Relaxed structures from a DFT study of interstitial H at the C core of the Lomer edge dislocation in SiC (F-43m)

They can include metastable forms and reference structures, such as a clean host or a free molecule. Learned potentials proposed many of the starting structures, and made any amorphous part.

The defect in the dipole's cell (C280HSi280, charge +1), relaxed in r2SCAN:
561
Lattice="15.3561 -15.482 -1.5404 15.3562 15.482 1.5401 0 0 12.3218" pbc="T T T"
Si 15.317 -13.821 0.001
C 13.917 -12.654 0
C 16.969 -12.726 0
Si 15.747 -9.398 0
Si 18.827 -9.444 0
Si 12.738 -9.319 0
Si 9.728 -9.209 -0.001
C 20.432 -8.353 0
C 14.277 -8.265 0
C 17.314 -8.304 0
C 8.187 -8.197 0
C 11.269 -8.21 0
Si 6.65 -5.162 0
Si 9.726 -5.162 0
Si 12.734 -5.072 0
Si 15.73 -4.989 0
Si 18.818 -4.954 0
Si 21.978 -4.894 0
Si 25.148 -4.904 0
C 8.188 -4.177 0
C 5.179 -4.059 0
C 11.197 -4.059 0
C 14.164 -3.906 0
C 17.218 -3.858 0
C 20.349 -3.795 0
C 26.762 -3.798 0
C 23.576 -3.716 0
Si 7.035 -1.041 0
Si 9.332 -1.041 0
Si 4.178 -0.678 0
Si 12.182 -0.677 0
Si 1.131 -0.584 0
Si 15.21 -0.577 0
Si 22.041 -0.629 0
Si 18.252 -0.508 0
Si 28.748 -0.518 0
Si 25.582 -0.368 0
C 15.068 -14.907 1.54
Si 14.075 -11.565 1.541
Si 17.123 -11.633 1.541
C 18.759 -10.561 1.54
C 15.664 -10.49 1.54
C 12.678 -10.375 1.541
Si 8.188 -7.183 1.54
Si 11.272 -7.188 1.54
Si 14.287 -7.196 1.54
Si 17.324 -7.194 1.54
Si 20.435 -7.207 1.541
Si 23.549 -7.215 1.541
C 6.641 -6.177 1.54
C 9.734 -6.177 1.54
C 12.777 -6.119 1.54
C 15.788 -6.081 1.54
C 18.869 -6.074 1.54
C 21.994 -6.038 1.541
Si 8.187 -3.175 1.541
Si 5.251 -3.017 1.541
Si 11.123 -3.017 1.541
Si 14.037 -2.822 1.541
Si 17.094 -2.758 1.54
Si 20.257 -2.679 1.531
Si 26.856 -2.676 1.541
C 6.771 -2.049 1.541
C 9.603 -2.049 1.54
C 3.931 -1.759 1.54
C 12.443 -1.758 1.54
C 15.461 -1.666 1.539
C 18.564 -1.598 1.532
C 28.537 -1.614 1.54
C 25.337 -1.49 1.542
Si 6.233 1.434 1.54
Si 10.131 1.435 1.541
Si 3.048 1.597 1.541
Si 13.309 1.602 1.541
Si 16.381 1.679 1.546
Si 27.654 1.758 1.542
Si 24.84 2.089 1.549
C 8.185 2.408 1.541
C 4.779 2.655 1.54
C 11.585 2.657 1.541
C 14.741 2.766 1.542
C 20.692 3.041 1.538
C 26.389 3.047 1.541
C 23.533 3.307 1.535
Si 6.621 5.942 1.54
Si 9.752 5.943 1.541
Si 12.9 6.04 1.541
Si 15.975 6.094 1.543
Si 18.991 6.166 1.542
Si 22.001 6.276 1.54
C 8.188 7.109 1.54
C 11.299 7.127 1.541
C 14.412 7.181 1.541
C 17.452 7.218 1.541
C 20.46 7.274 1.54
Si 18.998 10.41 1.54
Si 12.923 10.528 1.541
Si 16.005 10.492 1.54
C 14.522 11.62 1.54
C 17.569 11.575 1.54
Si 23.631 -2.601 1.561
C 21.838 -1.532 1.566
Si 19.345 1.845 1.59
Si 22.246 2.069 1.555
C 17.758 2.877 1.56
Si 15.316 -13.821 3.081
C 13.916 -12.654 3.081
C 16.968 -12.726 3.081
Si 15.747 -9.397 3.081
Si 18.827 -9.444 3.081
Si 12.738 -9.319 3.081
Si 9.728 -9.21 3.08
C 20.432 -8.353 3.081
C 14.277 -8.264 3.081
C 17.314 -8.304 3.081
C 8.188 -8.197 3.08
C 11.27 -8.21 3.08
Si 6.65 -5.162 3.081
Si 9.726 -5.162 3.081
Si 12.733 -5.072 3.081
Si 15.73 -4.988 3.08
Si 18.819 -4.948 3.08
Si 21.97 -4.887 3.082
Si 25.141 -4.898 3.088
C 8.188 -4.177 3.081
C 5.179 -4.059 3.081
C 11.197 -4.059 3.081
C 14.164 -3.906 3.081
C 17.216 -3.856 3.079
C 20.343 -3.785 3.077
C 26.756 -3.795 3.082
C 23.565 -3.714 3.095
Si 7.037 -1.04 3.081
Si 9.335 -1.04 3.081
Si 4.178 -0.678 3.081
Si 12.193 -0.677 3.081
Si 1.128 -0.584 3.081
Si 15.243 -0.58 3.08
Si 18.346 -0.509 3.08
Si 28.739 -0.517 3.081
Si 21.56 -0.359 3.089
Si 25.549 -0.367 3.085
C 5.896 0.377 3.081
C 10.475 0.377 3.08
C 2.799 0.514 3.081
C 13.571 0.517 3.08
C 16.657 0.583 3.078
C 19.749 0.684 3.067
C 27.328 0.669 3.08
C 22.731 1.063 3.086
C 24.365 1.063 3.08
Si 8.185 3.576 3.081
Si 4.906 3.76 3.081
Si 11.462 3.762 3.082
Si 14.596 3.857 3.084
Si 17.631 3.946 3.097
Si 20.608 4.104 3.084
Si 26.481 4.101 3.082
Si 23.541 4.284 3.078
C 6.595 4.783 3.081
C 9.776 4.783 3.081
C 12.965 4.924 3.082
C 16.05 5.008 3.088
C 19.05 5.109 3.082
C 22.013 5.267 3.079
C 25.071 5.263 3.078
Si 11.303 8.271 3.083
Si 14.408 8.29 3.082
Si 17.445 8.287 3.081
Si 20.459 8.296 3.081
C 9.752 9.437 3.084
C 12.867 9.406 3.082
C 15.945 9.4 3.081
C 18.954 9.363 3.081
Si 14.645 12.721 3.081
Si 17.694 12.66 3.081
C 16.27 13.811 3.081
C 15.067 -14.907 4.621
Si 14.075 -11.565 4.621
Si 17.123 -11.633 4.621
C 18.759 -10.561 4.621
C 15.665 -10.49 4.621
C 12.678 -10.376 4.621
Si 8.188 -7.184 4.621
Si 11.271 -7.188 4.621
Si 14.287 -7.195 4.621
Si 17.324 -7.192 4.62
Si 20.434 -7.205 4.621
Si 23.545 -7.212 4.622
C 6.642 -6.177 4.621
C 9.734 -6.178 4.621
C 12.777 -6.119 4.621
C 15.788 -6.08 4.62
C 18.868 -6.072 4.62
C 21.989 -6.035 4.622
Si 8.187 -3.174 4.621
Si 5.251 -3.017 4.621
Si 11.123 -3.017 4.621
Si 14.038 -2.821 4.621
Si 17.092 -2.756 4.621
Si 20.251 -2.664 4.621
Si 26.84 -2.67 4.622
Si 23.556 -2.54 4.625
C 6.771 -2.049 4.621
C 9.603 -2.048 4.621
C 3.93 -1.759 4.621
C 12.444 -1.758 4.621
C 15.462 -1.668 4.62
C 18.556 -1.607 4.618
C 28.531 -1.613 4.621
C 21.767 -1.48 4.618
C 25.321 -1.483 4.621
Si 6.233 1.434 4.621
Si 10.138 1.435 4.621
Si 3.048 1.597 4.621
Si 13.323 1.599 4.621
Si 16.411 1.667 4.622
Si 19.433 1.764 4.624
Si 27.652 1.757 4.622
Si 22.253 2.087 4.626
Si 24.835 2.084 4.623
C 8.186 2.408 4.621
C 4.779 2.655 4.621
C 11.593 2.655 4.621
C 14.759 2.759 4.621
C 17.809 2.835 4.621
C 20.7 3.048 4.621
C 26.387 3.045 4.621
C 23.543 3.319 4.62
Si 6.621 5.943 4.621
Si 9.753 5.943 4.622
Si 12.902 6.04 4.623
Si 15.977 6.094 4.626
Si 18.993 6.167 4.622
Si 22.003 6.275 4.621
C 8.188 7.109 4.622
C 11.3 7.127 4.623
C 14.413 7.182 4.624
C 17.454 7.219 4.622
C 20.462 7.274 4.621
Si 18.998 10.41 4.621
Si 12.919 10.53 4.622
Si 16.004 10.493 4.621
C 14.52 11.621 4.621
C 17.569 11.575 4.621
Si 15.316 -13.821 6.161
C 13.916 -12.654 6.161
C 16.968 -12.726 6.161
Si 15.748 -9.397 6.161
Si 18.827 -9.443 6.161
Si 12.738 -9.319 6.161
Si 9.728 -9.21 6.162
C 20.431 -8.352 6.161
C 14.277 -8.264 6.161
C 17.314 -8.303 6.161
C 8.188 -8.197 6.162
C 11.269 -8.21 6.162
Si 6.65 -5.162 6.161
Si 9.726 -5.162 6.161
Si 12.733 -5.072 6.161
Si 15.73 -4.987 6.161
Si 18.818 -4.947 6.161
Si 21.965 -4.88 6.161
Si 25.128 -4.884 6.161
C 8.188 -4.177 6.161
C 5.179 -4.059 6.161
C 11.197 -4.059 6.161
C 14.163 -3.905 6.161
C 17.214 -3.857 6.161
C 20.338 -3.787 6.161
C 26.751 -3.792 6.161
C 23.546 -3.693 6.161
Si 7.037 -1.04 6.161
Si 9.336 -1.04 6.161
Si 4.178 -0.678 6.161
Si 12.195 -0.677 6.161
Si 1.127 -0.584 6.161
Si 15.245 -0.581 6.161
Si 18.348 -0.512 6.161
Si 28.737 -0.517 6.161
Si 21.545 -0.362 6.161
Si 25.543 -0.365 6.161
C 5.896 0.377 6.161
C 10.477 0.377 6.161
C 2.798 0.514 6.161
C 13.574 0.516 6.161
C 16.661 0.579 6.161
C 19.757 0.674 6.161
C 27.327 0.67 6.161
C 22.725 1.065 6.161
C 24.362 1.065 6.161
Si 8.186 3.575 6.161
Si 4.906 3.76 6.161
Si 11.466 3.76 6.161
Si 14.605 3.853 6.161
Si 17.653 3.924 6.161
Si 20.607 4.104 6.161
Si 26.48 4.099 6.161
Si 23.544 4.287 6.161
C 6.595 4.783 6.161
C 9.777 4.782 6.161
C 12.97 4.921 6.161
C 16.063 4.996 6.161
C 19.053 5.109 6.161
C 22.014 5.268 6.161
C 25.074 5.266 6.161
Si 11.301 8.273 6.163
Si 14.405 8.293 6.162
Si 17.445 8.288 6.161
Si 20.46 8.297 6.161
C 9.748 9.44 6.165
C 12.865 9.408 6.162
C 15.944 9.4 6.161
C 18.955 9.364 6.161
Si 14.64 12.722 6.161
Si 17.693 12.66 6.161
C 16.268 13.811 6.161
C 15.068 -14.908 7.701
Si 14.075 -11.564 7.701
Si 17.123 -11.633 7.701
C 18.759 -10.561 7.701
C 15.665 -10.49 7.701
C 12.678 -10.375 7.701
Si 8.188 -7.183 7.702
Si 11.272 -7.188 7.702
Si 14.287 -7.195 7.701
Si 17.324 -7.192 7.702
Si 20.434 -7.205 7.701
Si 23.545 -7.212 7.7
C 6.641 -6.177 7.701
C 9.734 -6.177 7.701
C 12.777 -6.119 7.701
C 15.788 -6.08 7.702
C 18.868 -6.072 7.702
C 21.989 -6.035 7.7
Si 8.187 -3.174 7.701
Si 5.251 -3.017 7.701
Si 11.123 -3.017 7.701
Si 14.038 -2.82 7.701
Si 17.092 -2.756 7.701
Si 20.251 -2.664 7.701
Si 26.84 -2.67 7.7
Si 23.556 -2.54 7.697
C 6.771 -2.049 7.701
C 9.603 -2.048 7.701
C 3.93 -1.759 7.701
C 12.444 -1.758 7.701
C 15.462 -1.668 7.702
C 18.556 -1.607 7.704
C 28.531 -1.613 7.701
C 21.767 -1.48 7.704
C 25.321 -1.483 7.701
Si 6.233 1.434 7.701
Si 10.138 1.435 7.701
Si 3.048 1.597 7.701
Si 13.323 1.599 7.701
Si 16.411 1.667 7.7
Si 19.433 1.764 7.698
Si 27.652 1.757 7.7
Si 22.253 2.087 7.696
Si 24.835 2.084 7.699
C 8.186 2.408 7.701
C 4.779 2.655 7.701
C 11.593 2.655 7.701
C 14.759 2.759 7.701
C 17.809 2.835 7.701
C 20.7 3.048 7.701
C 26.387 3.045 7.701
C 23.544 3.319 7.702
Si 6.621 5.943 7.701
Si 9.752 5.943 7.701
Si 12.902 6.04 7.7
Si 15.976 6.094 7.697
Si 18.993 6.167 7.7
Si 22.003 6.275 7.701
C 8.187 7.11 7.701
C 11.299 7.126 7.701
C 14.413 7.182 7.699
C 17.453 7.219 7.701
C 20.462 7.274 7.701
Si 18.998 10.411 7.701
Si 12.915 10.532 7.701
Si 16.002 10.493 7.701
C 14.518 11.621 7.701
C 17.568 11.575 7.701
Si 15.317 -13.821 9.241
C 13.917 -12.654 9.241
C 16.969 -12.726 9.241
Si 15.747 -9.397 9.241
Si 18.827 -9.444 9.241
Si 12.738 -9.319 9.241
Si 9.728 -9.209 9.242
C 20.432 -8.353 9.241
C 14.277 -8.264 9.241
C 17.314 -8.304 9.241
C 8.187 -8.197 9.242
C 11.269 -8.21 9.242
Si 6.649 -5.161 9.241
Si 9.726 -5.162 9.241
Si 12.733 -5.072 9.241
Si 15.73 -4.988 9.242
Si 18.819 -4.948 9.242
Si 21.97 -4.887 9.24
Si 25.141 -4.898 9.234
C 8.188 -4.177 9.241
C 5.179 -4.059 9.241
C 11.197 -4.059 9.241
C 14.164 -3.906 9.241
C 17.216 -3.856 9.243
C 20.343 -3.785 9.245
C 26.757 -3.796 9.24
C 23.565 -3.714 9.227
Si 7.037 -1.04 9.241
Si 9.335 -1.04 9.241
Si 4.178 -0.678 9.241
Si 12.193 -0.677 9.241
Si 1.128 -0.584 9.241
Si 15.243 -0.58 9.242
Si 18.346 -0.509 9.242
Si 28.739 -0.517 9.24
Si 21.56 -0.359 9.233
Si 25.549 -0.366 9.237
C 5.896 0.377 9.241
C 10.475 0.377 9.242
C 2.799 0.514 9.242
C 13.571 0.517 9.242
C 16.657 0.583 9.244
C 27.328 0.669 9.242
C 22.731 1.063 9.236
C 24.365 1.063 9.242
Si 8.185 3.576 9.241
Si 4.906 3.76 9.241
Si 11.462 3.761 9.241
Si 14.596 3.857 9.238
Si 17.631 3.946 9.226
Si 20.608 4.104 9.238
Si 26.481 4.101 9.24
Si 23.541 4.284 9.243
C 6.595 4.783 9.241
C 9.775 4.783 9.241
C 12.965 4.923 9.24
C 16.05 5.007 9.234
C 19.05 5.109 9.24
C 22.013 5.267 9.243
C 25.071 5.263 9.244
Si 11.301 8.273 9.239
Si 14.406 8.291 9.24
Si 17.444 8.288 9.241
Si 20.459 8.296 9.241
C 9.748 9.439 9.238
C 12.865 9.406 9.24
C 15.944 9.4 9.241
C 18.954 9.363 9.241
Si 14.64 12.722 9.241
Si 17.692 12.66 9.241
C 16.268 13.811 9.241
C 19.749 0.684 9.255
Si 19.345 1.845 10.732
C 15.071 -14.907 10.782
Si 14.075 -11.565 10.782
Si 17.123 -11.633 10.782
C 18.759 -10.561 10.782
C 15.664 -10.49 10.782
C 12.677 -10.376 10.782
Si 8.188 -7.183 10.782
Si 11.272 -7.187 10.782
Si 14.287 -7.196 10.782
Si 17.324 -7.194 10.781
Si 20.435 -7.207 10.781
Si 23.548 -7.215 10.781
C 6.641 -6.177 10.782
C 9.734 -6.177 10.782
C 12.778 -6.119 10.782
C 15.788 -6.081 10.782
C 18.869 -6.074 10.781
C 21.993 -6.038 10.781
Si 8.187 -3.175 10.782
Si 5.251 -3.017 10.782
Si 11.123 -3.017 10.781
Si 14.037 -2.822 10.781
Si 17.094 -2.758 10.782
Si 20.257 -2.679 10.791
Si 26.856 -2.676 10.78
Si 23.631 -2.601 10.761
C 6.771 -2.049 10.781
C 9.603 -2.049 10.782
C 3.931 -1.759 10.782
C 12.443 -1.758 10.782
C 15.461 -1.666 10.783
C 18.564 -1.598 10.79
C 28.537 -1.614 10.782
C 21.838 -1.532 10.756
C 25.337 -1.49 10.78
Si 6.233 1.434 10.782
Si 10.131 1.435 10.781
Si 3.048 1.597 10.782
Si 13.309 1.602 10.781
Si 16.381 1.679 10.776
Si 27.654 1.758 10.78
Si 22.246 2.069 10.767
Si 24.84 2.089 10.772
C 8.185 2.408 10.781
C 4.779 2.655 10.782
C 11.585 2.657 10.781
C 14.741 2.766 10.78
C 17.758 2.876 10.762
C 20.693 3.041 10.784
C 26.389 3.047 10.78
C 23.533 3.307 10.787
Si 6.621 5.943 10.781
Si 9.752 5.943 10.781
Si 12.9 6.04 10.78
Si 15.974 6.095 10.779
Si 18.991 6.166 10.78
Si 22.001 6.276 10.782
C 8.187 7.109 10.781
C 11.299 7.127 10.78
C 14.412 7.181 10.78
C 17.452 7.218 10.781
C 20.46 7.274 10.782
Si 18.998 10.41 10.781
Si 12.919 10.53 10.78
Si 16.003 10.492 10.781
C 14.52 11.621 10.781
C 17.569 11.575 10.782
C 5.896 0.377 12.322
C 10.468 0.378 12.322
C 2.8 0.514 12.322
C 13.553 0.52 12.322
H 20.469 0.454 12.323
C 16.606 0.594 12.322
C 27.338 0.668 12.322
C 19.44 0.869 12.322
C 22.766 1.039 12.322
C 24.409 1.075 12.322
Si 8.184 3.576 12.322
Si 4.906 3.76 12.322
Si 11.46 3.762 12.322
Si 14.592 3.859 12.322
Si 17.629 3.946 12.322
Si 20.602 4.104 12.322
Si 26.48 4.1 12.322
Si 23.539 4.284 12.322
C 6.595 4.783 12.322
C 9.774 4.783 12.322
C 12.962 4.924 12.322
C 16.048 5.006 12.322
C 19.047 5.109 12.322
C 22.01 5.266 12.322
C 25.07 5.263 12.322
Si 11.303 8.271 12.321
Si 14.407 8.29 12.322
Si 17.444 8.287 12.322
Si 20.459 8.296 12.322
C 9.752 9.437 12.319
C 12.867 9.405 12.321
C 15.944 9.399 12.322
C 18.954 9.363 12.322
Si 14.645 12.721 12.321
Si 17.694 12.66 12.322
C 16.27 13.811 12.322
